Relaxed structures from a DFT study of Mn substituting for Cu at the (112)[1-10] symmetric tilt grain boundary in θ-CuAl2

They can include metastable forms and reference structures, such as a clean host or a free molecule. Learned potentials proposed many of the starting structures, and made any amorphous part.

A periodic cell (Al92Cu45Mn, net moment 1.3 μB), relaxed in r2SCAN with the first 26 atoms held:
138
Lattice="8.4873 4.8752 0 0 9.7504 0 0 0 24.1337" pbc="T T T"
Cu 2.206 10.492 0.028
Al 5.259 6.214 0.235
Cu 5.397 8.657 0.212
Al 5.373 11.349 0.301
Al 1.018 3.475 0.866
Al 1.043 8.431 1.056
Cu 7.33 7.245 1.544
Cu 3.241 7.186 1.645
Cu 7.439 12.091 1.563
Cu 3.236 2.311 1.651
Al 3.938 4.649 1.85
Al 6.684 4.675 1.794
Al 3.839 9.618 1.832
Al 6.823 9.653 1.849
Cu 1.075 7.252 22.241
Cu 5.279 7.357 22.188
Al 4.603 9.841 22.171
Cu 5.276 12.266 22.185
Cu 1.073 2.346 22.286
Al 7.438 8.477 22.813
Al 7.352 13.242 23.09
Al 3.236 3.047 23.456
Al 3.141 7.976 23.458
Al 8.261 5.855 23.911
Al 8.46 10.733 23.936
Cu 2.489 5.522 24.067
Al 1.087 1.109 2.408
Al 1.131 5.888 2.398
Al 5.325 7.299 3.092
Al 5.345 12.13 3.077
Cu 7.453 6.044 3.742
Al 2.425 3.541 3.831
Cu 3.232 6.008 3.819
Al 2.44 8.411 3.831
Al 8.251 8.434 3.787
Cu 3.222 10.9 3.833
Cu 7.489 10.933 3.798
Al 8.257 13.332 3.771
Al 5.35 4.737 4.466
Al 5.352 9.619 4.471
Al 1.097 1.237 5.222
Al 1.117 6.11 5.226
Cu 7.477 4.853 5.848
Al 3.997 2.391 5.905
Cu 3.228 4.822 5.913
Al 3.996 7.262 5.905
Al 6.715 7.29 5.86
Cu 3.23 9.705 5.905
Cu 7.476 9.732 5.868
Al 6.708 12.173 5.875
Al 1.106 3.581 6.545
Al 1.108 8.447 6.531
Al 5.36 4.92 7.293
Al 5.355 9.802 7.308
Al 8.269 6.15 7.926
Cu 7.484 8.54 7.941
Al 8.289 11.037 7.934
Cu 3.233 3.644 8.009
Al 2.469 6.082 8.016
Cu 3.229 8.5 7.991
Al 2.45 10.972 7.98
Cu 7.487 13.42 7.957
Al 5.355 7.256 8.609
Al 5.36 12.152 8.626
Al 1.119 8.718 9.325
Al 1.089 3.689 9.362
Al 6.747 4.988 9.882
Al 6.793 9.902 9.861
Al 3.97 9.726 10.007
Cu 3.205 2.374 10.108
Cu 3.225 7.286 10.127
Cu 7.407 7.392 10.135
Al 3.86 4.793 10.158
Cu 7.428 12.299 10.214
Al 1.066 6.157 10.794
Al 1.155 1.506 11.264
Al 5.367 6.668 11.401
Al 5.227 11.641 11.387
Al 0.272 8.792 11.834
Al 8.47 8.754 11.91
Cu 5.929 9.137 11.961
Cu 6.35 4.114 12.126
Cu 3.116 6.026 12.334
Al 3.203 8.454 12.301
Al 3.029 3.25 12.406
Al 7.449 11.177 12.868
Al 7.44 6.193 13.206
Cu 1.139 7.386 13.617
Mn 0.99 2.563 13.678
Cu 5.207 7.447 13.706
Cu 5.261 12.309 13.728
Al 1.607 4.954 13.872
Al 4.691 4.997 13.867
Al 1.819 10.025 13.877
Al 4.573 9.967 13.922
Al 7.372 8.712 14.444
Al 7.396 13.472 14.483
Al 3.095 2.49 15.104
Al 3.149 7.322 15.132
Al 0.232 1.322 15.807
Cu 1.04 8.581 15.815
Cu 0.999 3.73 15.897
Cu 5.228 3.715 15.903
Al 0.252 6.212 15.876
Al 6.02 6.202 15.91
Cu 5.275 8.605 15.887
Al 6.065 11.082 15.899
Al 3.146 9.884 16.527
Al 3.138 5.021 16.555
Al 7.363 8.552 17.311
Al 7.391 13.406 17.275
Al 1.775 7.356 17.934
Cu 1.012 9.796 17.901
Al 1.767 2.471 17.959
Cu 1.012 4.909 17.956
Cu 5.261 4.92 17.98
Al 4.48 7.366 17.965
Cu 5.248 9.814 17.979
Al 4.475 12.242 17.964
Al 7.392 6.178 18.575
Al 7.376 11.069 18.607
Al 3.142 4.857 19.378
Al 3.123 9.718 19.354
Cu 1.002 1.224 20.018
Al 0.203 3.608 20.011
Cu 1.004 6.116 20.015
Al 0.219 8.501 19.991
Al 6.042 3.67 20.053
Cu 5.268 6.143 20.053
Al 6.03 8.561 20.059
Cu 5.254 11.004 20.072
Al 3.124 2.497 20.685
Al 3.135 7.387 20.688
Al 7.385 5.933 21.38
Al 7.393 10.93 21.405
Al 1.727 4.752 21.914
Al 1.754 9.652 21.925
Al 4.545 4.925 22.078

A periodic cell (Al92Cu45Mn, net moment 1.9 μB), relaxed in r2SCAN with the first 26 atoms held:
138
Lattice="8.4873 4.8752 0 0 9.7504 0 0 0 24.1337" pbc="T T T"
Cu 2.206 10.492 0.028
Al 5.259 6.214 0.235
Cu 5.397 8.657 0.212
Al 5.373 11.349 0.301
Al 1.018 3.475 0.866
Al 1.043 8.431 1.056
Cu 7.33 7.245 1.544
Cu 3.241 7.186 1.645
Cu 7.439 12.091 1.563
Cu 3.236 2.311 1.651
Al 3.938 4.649 1.85
Al 6.684 4.675 1.794
Al 3.839 9.618 1.832
Al 6.823 9.653 1.849
Cu 1.075 7.252 22.241
Cu 5.279 7.357 22.188
Al 4.603 9.841 22.171
Cu 5.276 12.266 22.185
Cu 1.073 2.346 22.286
Al 7.438 8.477 22.813
Al 7.352 13.242 23.09
Al 3.236 3.047 23.456
Al 3.141 7.976 23.458
Al 8.261 5.855 23.911
Al 8.46 10.733 23.936
Cu 2.489 5.522 24.067
Al 1.085 1.111 2.406
Al 1.13 5.878 2.393
Al 5.321 7.289 3.087
Al 5.348 12.123 3.081
Cu 7.45 6.04 3.745
Al 2.416 3.524 3.826
Cu 3.224 5.997 3.815
Al 2.439 8.4 3.832
Al 8.246 8.427 3.788
Cu 3.225 10.887 3.835
Cu 7.493 10.92 3.796
Al 8.256 13.324 3.763
Al 5.343 4.733 4.454
Al 5.354 9.603 4.469
Al 1.098 1.219 5.211
Al 1.107 6.081 5.235
Cu 7.469 4.836 5.835
Al 4.004 2.363 5.912
Cu 3.215 4.79 5.898
Al 3.999 7.233 5.901
Al 6.707 7.278 5.857
Cu 3.234 9.678 5.902
Cu 7.467 9.725 5.881
Al 6.715 12.159 5.851
Al 1.092 3.553 6.532
Al 1.104 8.447 6.504
Al 5.34 4.904 7.269
Al 5.338 9.77 7.312
Al 8.257 6.137 7.91
Cu 7.467 8.498 7.941
Cu 7.472 13.412 7.928
Cu 3.236 3.589 7.989
Al 2.454 6.043 7.975
Cu 3.211 8.458 7.983
Al 2.438 10.926 7.983
Al 8.269 11.029 7.967
Al 5.358 7.222 8.63
Al 5.376 12.128 8.645
Al 1.087 3.647 9.323
Al 1.085 8.652 9.309
Al 6.754 9.907 9.834
Al 6.73 4.958 9.872
Al 3.929 9.693 10.023
Cu 3.182 2.35 10.108
Al 3.852 4.778 10.083
Cu 3.23 7.265 10.112
Cu 7.399 7.376 10.179
Mn 7.452 12.3 10.199
Al 1.037 6.119 10.609
Al 1.133 1.435 11.112
Al 5.254 11.647 11.348
Al 5.332 6.629 11.417
Al 0.24 8.794 11.84
Al 0.011 3.913 11.859
Cu 5.942 9.1 11.959
Cu 6.298 4.157 12.126
Cu 3.028 5.942 12.219
Al 3.22 8.384 12.32
Al 3.097 3.283 12.363
Al 7.516 11.271 12.695
Al 7.431 6.224 13.146
Cu 1.035 2.566 13.643
Cu 1.164 7.429 13.662
Cu 5.251 7.481 13.731
Cu 5.232 12.341 13.715
Al 1.617 5.015 13.889
Al 4.628 5.045 13.872
Al 1.793 9.973 13.854
Al 4.542 10.013 13.886
Al 7.344 8.851 14.416
Al 7.402 13.506 14.468
Al 3.132 2.537 15.141
Al 3.174 7.373 15.184
Al 0.23 1.33 15.835
Cu 1.035 8.623 15.828
Cu 0.983 3.737 15.851
Cu 5.256 3.765 15.891
Al 0.228 6.236 15.861
Al 6.032 6.247 15.885
Cu 5.263 8.669 15.88
Al 6.05 11.128 15.89
Al 3.13 5.041 16.53
Al 3.137 9.934 16.531
Al 7.37 8.553 17.281
Al 7.385 13.429 17.283
Al 1.779 2.49 17.93
Cu 1.013 4.931 17.931
Al 1.776 7.369 17.936
Cu 1.009 9.809 17.917
Cu 5.255 4.957 17.966
Al 4.491 7.401 17.96
Cu 5.258 9.843 17.978
Al 4.483 12.272 17.968
Al 7.381 6.211 18.59
Al 7.385 11.081 18.598
Al 3.135 4.859 19.367
Al 3.129 9.742 19.356
Cu 1.004 1.244 20.014
Al 0.201 3.622 19.988
Cu 1.004 6.122 20.016
Cu 5.258 6.158 20.05
Al 0.215 8.509 19.999
Al 6.036 3.691 20.051
Al 6.029 8.574 20.064
Cu 5.259 11.021 20.072
Al 3.127 2.51 20.69
Al 3.13 7.399 20.681
Al 7.382 5.946 21.376
Al 7.395 10.926 21.402
Al 1.724 4.75 21.91
Al 1.754 9.659 21.923
Al 4.545 4.929 22.078

A periodic cell (Al92Cu45Mn, net moment 2 μB), relaxed in r2SCAN with the first 26 atoms held:
138
Lattice="8.4873 4.8752 0 0 9.7504 0 0 0 24.1337" pbc="T T T"
Cu 2.206 10.492 0.028
Al 5.259 6.214 0.235
Cu 5.397 8.657 0.212
Al 5.373 11.349 0.301
Al 1.018 3.475 0.866
Al 1.043 8.431 1.056
Cu 7.33 7.245 1.544
Cu 3.241 7.186 1.645
Cu 7.439 12.091 1.563
Cu 3.236 2.311 1.651
Al 3.938 4.649 1.85
Al 6.684 4.675 1.794
Al 3.839 9.618 1.832
Al 6.823 9.653 1.849
Cu 1.075 7.252 22.241
Cu 5.279 7.357 22.188
Al 4.603 9.841 22.171
Cu 5.276 12.266 22.185
Cu 1.073 2.346 22.286
Al 7.438 8.477 22.813
Al 7.352 13.242 23.09
Al 3.236 3.047 23.456
Al 3.141 7.976 23.458
Al 8.261 5.855 23.911
Al 8.46 10.733 23.936
Cu 2.489 5.522 24.067
Al 1.085 1.105 2.408
Al 1.129 5.883 2.391
Al 5.324 7.291 3.094
Al 5.343 12.124 3.074
Cu 7.451 6.034 3.742
Al 2.42 3.53 3.832
Cu 3.233 5.999 3.817
Al 2.434 8.399 3.825
Al 8.251 8.424 3.782
Cu 3.214 10.89 3.833
Cu 7.488 10.929 3.8
Al 8.249 13.329 3.77
Al 5.352 4.724 4.461
Al 5.343 9.613 4.462
Al 1.086 1.216 5.227
Al 1.117 6.088 5.217
Al 3.997 2.364 5.906
Cu 3.23 4.796 5.904
Cu 7.473 4.854 5.859
Al 4.004 7.238 5.907
Al 6.725 7.277 5.854
Cu 3.216 9.681 5.896
Cu 7.465 9.709 5.859
Al 6.7 12.161 5.863
Al 1.098 3.569 6.52
Al 1.094 8.431 6.512
Al 5.343 4.893 7.29
Al 5.339 9.787 7.29
Cu 7.47 8.533 7.941
Al 8.271 11.026 7.907
Cu 7.462 13.382 7.937
Cu 3.207 3.599 8
Al 2.453 6.052 7.993
Al 8.252 6.14 7.992
Cu 3.239 8.462 7.97
Al 2.441 10.93 7.981
Al 5.367 7.236 8.623
Al 5.359 12.118 8.638
Al 1.071 3.734 9.332
Al 1.099 8.604 9.272
Al 6.722 4.996 9.861
Al 6.783 9.874 9.874
Al 3.932 9.694 10.001
Cu 3.234 2.36 10.116
Al 3.863 4.775 10.11
Cu 3.176 7.271 10.108
Mn 7.405 7.408 10.197
Cu 7.408 12.285 10.214
Al 1.086 1.316 10.691
Al 1.051 6.191 10.824
Al 5.301 6.722 11.339
Al 5.256 11.562 11.412
Al 0.264 8.786 11.814
Al 0.09 3.901 11.869
Cu 6.063 9.103 12.045
Cu 6.31 4.091 12.089
Cu 3.124 5.994 12.29
Al 3.21 8.437 12.296
Al 3.099 3.251 12.379
Al 7.537 6.321 12.724
Al 7.474 11.165 12.974
Cu 1.161 7.409 13.614
Cu 1.05 2.583 13.709
Cu 5.229 7.443 13.709
Cu 5.258 12.334 13.737
Al 1.784 10.007 13.828
Al 1.674 4.998 13.912
Al 4.686 5.021 13.864
Al 4.557 9.99 13.904
Al 7.358 8.704 14.449
Al 7.405 13.645 14.423
Al 3.152 2.526 15.163
Al 3.159 7.363 15.159
Al 0.222 1.335 15.843
Al 0.242 6.231 15.841
Cu 1.023 8.63 15.79
Cu 1.002 3.737 15.887
Cu 5.275 3.765 15.896
Al 6.041 6.244 15.892
Cu 5.254 8.641 15.879
Al 6.062 11.112 15.888
Al 3.142 5.046 16.541
Al 3.134 9.916 16.522
Al 7.368 8.556 17.29
Al 7.397 13.422 17.27
Al 1.786 2.484 17.945
Cu 1.014 4.936 17.939
Al 1.774 7.373 17.921
Cu 1.014 9.802 17.912
Cu 5.261 4.95 17.974
Al 4.489 7.391 17.963
Cu 5.257 9.837 17.972
Al 4.492 12.267 17.964
Al 7.387 6.202 18.587
Al 7.383 11.083 18.597
Al 3.138 4.862 19.372
Al 3.129 9.735 19.352
Cu 1.004 1.24 20.017
Al 0.204 3.622 19.996
Cu 1.007 6.123 20.014
Al 0.217 8.508 19.991
Al 6.041 3.685 20.052
Cu 5.262 6.156 20.053
Al 6.028 8.573 20.064
Cu 5.258 11.016 20.07
Al 3.127 2.507 20.688
Al 3.134 7.399 20.685
Al 7.383 5.939 21.378
Al 7.395 10.933 21.399
Al 1.725 4.75 21.912
Al 1.757 9.657 21.921
Al 4.546 4.928 22.079

A periodic cell (Al92Cu45Mn, net moment 2.2 μB), relaxed in r2SCAN with the first 26 atoms held:
138
Lattice="8.4873 4.8752 0 0 9.7504 0 0 0 24.1337" pbc="T T T"
Cu 2.206 10.492 0.028
Al 5.259 6.214 0.235
Cu 5.397 8.657 0.212
Al 5.373 11.349 0.301
Al 1.018 3.475 0.866
Al 1.043 8.431 1.056
Cu 7.33 7.245 1.544
Cu 3.241 7.186 1.645
Cu 7.439 12.091 1.563
Cu 3.236 2.311 1.651
Al 3.938 4.649 1.85
Al 6.684 4.675 1.794
Al 3.839 9.618 1.832
Al 6.823 9.653 1.849
Cu 1.075 7.252 22.241
Cu 5.279 7.357 22.188
Al 4.603 9.841 22.171
Cu 5.276 12.266 22.185
Cu 1.073 2.346 22.286
Al 7.438 8.477 22.813
Al 7.352 13.242 23.09
Al 3.236 3.047 23.456
Al 3.141 7.976 23.458
Al 8.261 5.855 23.911
Al 8.46 10.733 23.936
Cu 2.489 5.522 24.067
Al 1.089 1.112 2.41
Al 1.132 5.882 2.394
Al 5.322 7.298 3.088
Al 5.347 12.131 3.077
Cu 7.453 6.047 3.741
Al 2.425 3.539 3.833
Cu 3.232 6.008 3.815
Al 2.443 8.411 3.831
Al 8.255 8.433 3.788
Cu 3.225 10.899 3.837
Cu 7.492 10.934 3.794
Al 8.256 13.335 3.767
Al 5.352 4.739 4.46
Al 5.352 9.616 4.471
Al 1.099 1.241 5.219
Al 1.118 6.105 5.224
Cu 7.48 4.862 5.839
Al 3.995 2.39 5.913
Cu 3.229 4.819 5.911
Al 3.996 7.26 5.901
Al 6.715 7.295 5.869
Cu 3.23 9.704 5.908
Cu 7.474 9.729 5.866
Al 6.705 12.174 5.859
Al 1.107 3.578 6.55
Al 1.109 8.454 6.526
Al 5.357 4.926 7.285
Al 5.356 9.797 7.311
Al 8.282 6.155 7.928
Al 8.288 11.045 7.922
Cu 7.481 13.421 7.925
Cu 3.221 3.643 8.015
Al 2.459 6.088 7.997
Cu 3.235 8.5 7.992
Cu 7.497 8.552 7.956
Al 2.462 10.961 8.004
Al 5.364 7.262 8.609
Al 5.352 12.147 8.609
Al 1.102 8.664 9.32
Al 1.099 3.823 9.389
Al 6.745 5.001 9.842
Al 6.788 9.912 9.868
Al 3.946 9.707 10.046
Cu 3.219 2.377 10.118
Al 3.91 4.799 10.12
Cu 3.211 7.265 10.114
Cu 7.423 7.402 10.152
Cu 7.408 12.315 10.161
Al 1.121 1.4 10.974
Al 1.025 6.276 11.038
Al 5.351 6.71 11.371
Al 5.283 11.617 11.39
Al 0.002 3.891 11.892
Al 0.175 8.805 11.852
Cu 5.983 9.141 12.019
Cu 6.213 4.183 12.054
Cu 3.156 5.966 12.305
Al 3.168 8.398 12.311
Al 3.114 3.275 12.37
Al 7.435 6.217 13.087
Al 7.433 11.107 13.09
Cu 1.04 2.54 13.64
Mn 1.12 7.385 13.601
Cu 5.239 7.439 13.712
Cu 5.235 12.323 13.721
Al 1.676 4.983 13.921
Al 4.67 4.995 13.917
Al 1.755 9.933 13.859
Al 4.528 9.983 13.922
Al 7.418 13.514 14.439
Al 7.341 8.679 14.485
Al 3.134 2.493 15.128
Al 3.142 7.319 15.141
Al 0.243 6.202 15.814
Cu 1.028 8.598 15.829
Al 0.226 1.309 15.861
Cu 1.004 3.681 15.877
Cu 5.288 3.718 15.908
Al 6.035 6.219 15.901
Cu 5.228 8.612 15.89
Al 6.055 11.074 15.903
Al 3.142 4.998 16.549
Al 3.134 9.895 16.541
Al 7.367 8.531 17.29
Al 7.389 13.414 17.295
Al 1.786 2.467 17.946
Cu 1.011 4.917 17.926
Al 1.759 7.346 17.941
Cu 1.011 9.779 17.924
Cu 5.255 4.928 17.977
Al 4.474 7.37 17.961
Cu 5.257 9.811 17.984
Al 4.486 12.242 17.97
Al 7.378 6.187 18.598
Al 7.39 11.054 18.589
Al 3.132 4.841 19.373
Al 3.132 9.73 19.362
Cu 1.002 1.232 20.013
Al 0.203 3.612 19.99
Cu 1.004 6.105 20.017
Al 0.217 8.494 20.008
Al 6.041 3.677 20.051
Cu 5.255 6.144 20.053
Al 6.029 8.557 20.067
Cu 5.264 11.007 20.072
Al 3.127 2.496 20.693
Al 3.129 7.386 20.68
Al 7.381 5.939 21.382
Al 7.397 10.923 21.401
Al 1.724 4.744 21.913
Al 1.758 9.659 21.924
Al 4.543 4.927 22.08

A periodic cell (Al92Cu45Mn, net moment 2.4 μB), relaxed in r2SCAN with the first 26 atoms held:
138
Lattice="8.4873 4.8752 0 0 9.7504 0 0 0 24.1337" pbc="T T T"
Cu 2.206 10.492 0.028
Al 5.259 6.214 0.235
Cu 5.397 8.657 0.212
Al 5.373 11.349 0.301
Al 1.018 3.475 0.866
Al 1.043 8.431 1.056
Cu 7.33 7.245 1.544
Cu 3.241 7.186 1.645
Cu 7.439 12.091 1.563
Cu 3.236 2.311 1.651
Al 3.938 4.649 1.85
Al 6.684 4.675 1.794
Al 3.839 9.618 1.832
Al 6.823 9.653 1.849
Cu 1.075 7.252 22.241
Cu 5.279 7.357 22.188
Al 4.603 9.841 22.171
Cu 5.276 12.266 22.185
Cu 1.073 2.346 22.286
Al 7.438 8.477 22.813
Al 7.352 13.242 23.09
Al 3.236 3.047 23.456
Al 3.141 7.976 23.458
Al 8.261 5.855 23.911
Al 8.46 10.733 23.936
Cu 2.489 5.522 24.067
Al 1.081 1.109 2.403
Al 1.128 5.877 2.394
Al 5.317 7.292 3.092
Al 5.346 12.124 3.074
Cu 7.442 6.037 3.743
Al 2.419 3.536 3.824
Cu 3.224 5.998 3.81
Al 2.436 8.403 3.814
Al 8.248 8.421 3.788
Cu 3.216 10.896 3.831
Cu 7.493 10.925 3.8
Al 8.252 13.326 3.773
Al 5.342 4.726 4.46
Al 5.353 9.616 4.462
Al 1.083 1.226 5.206
Al 1.12 6.087 5.236
Cu 7.462 4.84 5.844
Al 3.99 2.381 5.887
Cu 3.226 4.816 5.91
Al 3.983 7.252 5.875
Al 6.694 7.27 5.876
Cu 3.227 9.689 5.887
Cu 7.471 9.702 5.866
Al 6.69 12.152 5.868
Al 1.096 3.56 6.534
Al 1.092 8.452 6.495
Al 5.355 4.907 7.292
Al 5.359 9.783 7.294
Al 8.258 6.115 7.937
Al 8.272 11.007 7.904
Cu 7.478 13.383 7.945
Cu 3.222 3.595 7.981
Al 2.462 6.073 7.998
Cu 3.228 8.503 7.957
Cu 7.459 8.493 7.955
Al 2.448 10.961 7.957
Al 5.345 12.126 8.642
Al 5.329 7.232 8.66
Al 1.08 3.634 9.322
Al 1.104 8.682 9.277
Al 6.742 4.957 9.877
Al 6.793 9.883 9.857
Al 3.953 9.706 10.019
Cu 3.212 2.368 10.117
Al 3.829 4.83 10.058
Mn 3.171 7.317 10.119
Cu 7.424 7.357 10.2
Cu 7.391 12.286 10.231
Al 1.042 6.115 10.621
Al 1.145 1.41 11.075
Al 5.303 6.646 11.393
Al 5.244 11.586 11.405
Al 0.326 8.744 11.814
Al 0.042 3.916 11.868
Cu 5.992 9.101 11.99
Cu 6.351 4.113 12.124
Cu 3.032 5.934 12.238
Al 3.264 8.388 12.344
Al 3.114 3.282 12.373
Al 7.503 11.199 12.882
Al 7.446 6.231 13.07
Cu 1.048 2.555 13.646
Cu 1.165 7.403 13.659
Cu 5.298 7.468 13.745
Cu 5.262 12.341 13.729
Al 1.673 4.996 13.939
Al 4.653 5.048 13.873
Al 1.819 9.972 13.857
Al 4.57 9.999 13.913
Al 7.375 8.787 14.46
Al 7.419 13.554 14.474
Al 3.15 2.527 15.141
Al 3.192 7.363 15.167
Al 0.242 1.316 15.831
Cu 1.047 8.614 15.823
Cu 1.004 3.715 15.873
Cu 5.27 3.764 15.895
Al 0.241 6.224 15.867
Al 6.054 6.241 15.902
Cu 5.274 8.656 15.897
Al 6.069 11.121 15.895
Al 3.145 5.043 16.535
Al 3.147 9.92 16.532
Al 7.381 8.552 17.299
Al 7.396 13.425 17.288
Al 1.795 2.48 17.941
Cu 1.026 4.927 17.939
Al 1.788 7.364 17.936
Cu 1.021 9.8 17.918
Cu 5.262 4.95 17.974
Al 4.5 7.395 17.968
Cu 5.266 9.841 17.983
Al 4.493 12.269 17.968
Al 7.388 6.201 18.588
Al 7.395 11.078 18.598
Al 3.142 4.855 19.374
Al 3.136 9.739 19.36
Cu 1.008 1.239 20.015
Al 0.208 3.62 19.992
Cu 1.011 6.12 20.018
Al 0.219 8.505 19.999
Al 6.042 3.689 20.054
Cu 5.263 6.157 20.054
Al 6.035 8.572 20.07
Cu 5.264 11.019 20.073
Al 3.13 2.506 20.692
Al 3.134 7.396 20.687
Al 7.386 5.941 21.377
Al 7.399 10.927 21.402
Al 1.73 4.749 21.911
Al 1.754 9.658 21.925
Al 4.543 4.929 22.078

A periodic cell (Al92Cu45Mn, net moment 2 μB), relaxed in r2SCAN with the first 26 atoms held:
138
Lattice="8.4873 4.8752 0 0 9.7504 0 0 0 24.1337" pbc="T T T"
Cu 2.206 10.492 0.028
Al 5.259 6.214 0.235
Cu 5.397 8.657 0.212
Al 5.373 11.349 0.301
Al 1.018 3.475 0.866
Al 1.043 8.431 1.056
Cu 7.33 7.245 1.544
Cu 3.241 7.186 1.645
Cu 7.439 12.091 1.563
Cu 3.236 2.311 1.651
Al 3.938 4.649 1.85
Al 6.684 4.675 1.794
Al 3.839 9.618 1.832
Al 6.823 9.653 1.849
Cu 1.075 7.252 22.241
Cu 5.279 7.357 22.188
Al 4.603 9.841 22.171
Cu 5.276 12.266 22.185
Cu 1.073 2.346 22.286
Al 7.438 8.477 22.813
Al 7.352 13.242 23.09
Al 3.236 3.047 23.456
Al 3.141 7.976 23.458
Al 8.261 5.855 23.911
Al 8.46 10.733 23.936
Cu 2.489 5.522 24.067
Al 1.086 1.111 2.409
Al 1.13 5.883 2.395
Al 5.321 7.3 3.085
Al 5.344 12.132 3.076
Cu 7.45 6.048 3.74
Al 2.422 3.543 3.829
Cu 3.229 6.012 3.817
Al 2.44 8.415 3.83
Al 8.251 8.435 3.791
Cu 3.221 10.902 3.833
Cu 7.487 10.936 3.795
Al 8.255 13.336 3.769
Al 5.347 4.744 4.458
Al 5.347 9.615 4.469
Al 1.095 1.244 5.221
Al 1.111 6.11 5.225
Cu 7.473 4.864 5.84
Al 3.992 2.398 5.904
Cu 3.222 4.828 5.91
Al 3.993 7.267 5.905
Al 6.707 7.296 5.864
Cu 3.229 9.711 5.907
Cu 7.465 9.733 5.867
Al 6.698 12.178 5.86
Al 1.098 3.591 6.544
Al 1.106 8.463 6.522
Al 5.35 4.933 7.281
Al 5.348 9.82 7.318
Al 8.27 6.154 7.927
Al 8.28 11.041 7.919
Cu 7.479 13.421 7.925
Cu 3.219 3.654 8.005
Al 2.453 6.092 8.006
Cu 3.226 8.509 7.992
Cu 7.478 8.55 7.952
Al 2.448 10.979 7.983
Al 5.348 7.268 8.62
Al 5.344 12.166 8.641
Al 1.101 8.718 9.319
Al 1.083 3.769 9.368
Al 6.698 4.995 9.828
Al 6.769 9.915 9.864
Al 3.949 9.752 10.015
Cu 3.189 2.403 10.111
Al 3.853 4.816 10.146
Cu 3.186 7.293 10.122
Cu 7.433 7.378 10.133
Cu 7.432 12.315 10.155
Al 1.02 6.199 10.888
Al 1.151 1.421 11.057
Al 5.344 6.721 11.368
Al 5.277 11.665 11.4
Al 0.154 8.804 11.832
Al 8.399 8.771 11.895
Cu 5.875 9.201 12.007
Cu 6.21 4.224 12.068
Cu 3.108 6.036 12.328
Al 3.216 8.461 12.294
Al 3.178 3.244 12.42
Al 7.426 6.215 13.088
Al 7.407 11.127 13.099
Cu 1.017 2.542 13.619
Cu 1.145 7.393 13.574
Cu 5.227 7.453 13.703
Al 1.58 4.971 13.838
Al 1.721 9.939 13.837
Mn 5.292 12.323 13.761
Al 4.634 4.993 13.914
Al 4.476 10.026 13.969
Al 7.347 8.678 14.489
Al 7.391 13.537 14.464
Al 3.154 2.494 15.127
Al 3.153 7.315 15.116
Al 0.228 1.29 15.837
Cu 1.019 8.565 15.809
Cu 1.026 3.685 15.854
Cu 5.268 3.744 15.934
Al 0.266 6.178 15.863
Al 6.031 6.227 15.922
Cu 5.236 8.599 15.898
Al 6.07 11.088 15.883
Al 3.12 9.868 16.538
Al 3.13 5.021 16.551
Al 7.368 8.529 17.286
Al 7.398 13.412 17.304
Al 1.803 2.455 17.923
Cu 1.013 4.889 17.938
Al 1.788 7.336 17.928
Cu 1.017 9.774 17.914
Cu 5.26 4.929 17.993
Al 4.485 7.375 17.984
Cu 5.253 9.82 17.975
Al 4.505 12.251 17.999
Al 7.39 6.186 18.6
Al 7.378 11.048 18.584
Al 3.135 4.851 19.377
Al 3.135 9.714 19.363
Cu 1.014 1.226 20.011
Al 0.204 3.6 19.992
Cu 0.998 6.103 20.01
Al 0.218 8.491 19.991
Al 6.045 3.678 20.069
Cu 5.264 6.146 20.058
Al 6.029 8.562 20.066
Cu 5.265 11.003 20.078
Al 3.13 2.495 20.688
Al 3.129 7.381 20.689
Al 7.39 5.939 21.38
Al 7.398 10.924 21.402
Al 1.727 4.746 21.91
Al 1.756 9.654 21.922
Al 4.546 4.93 22.086
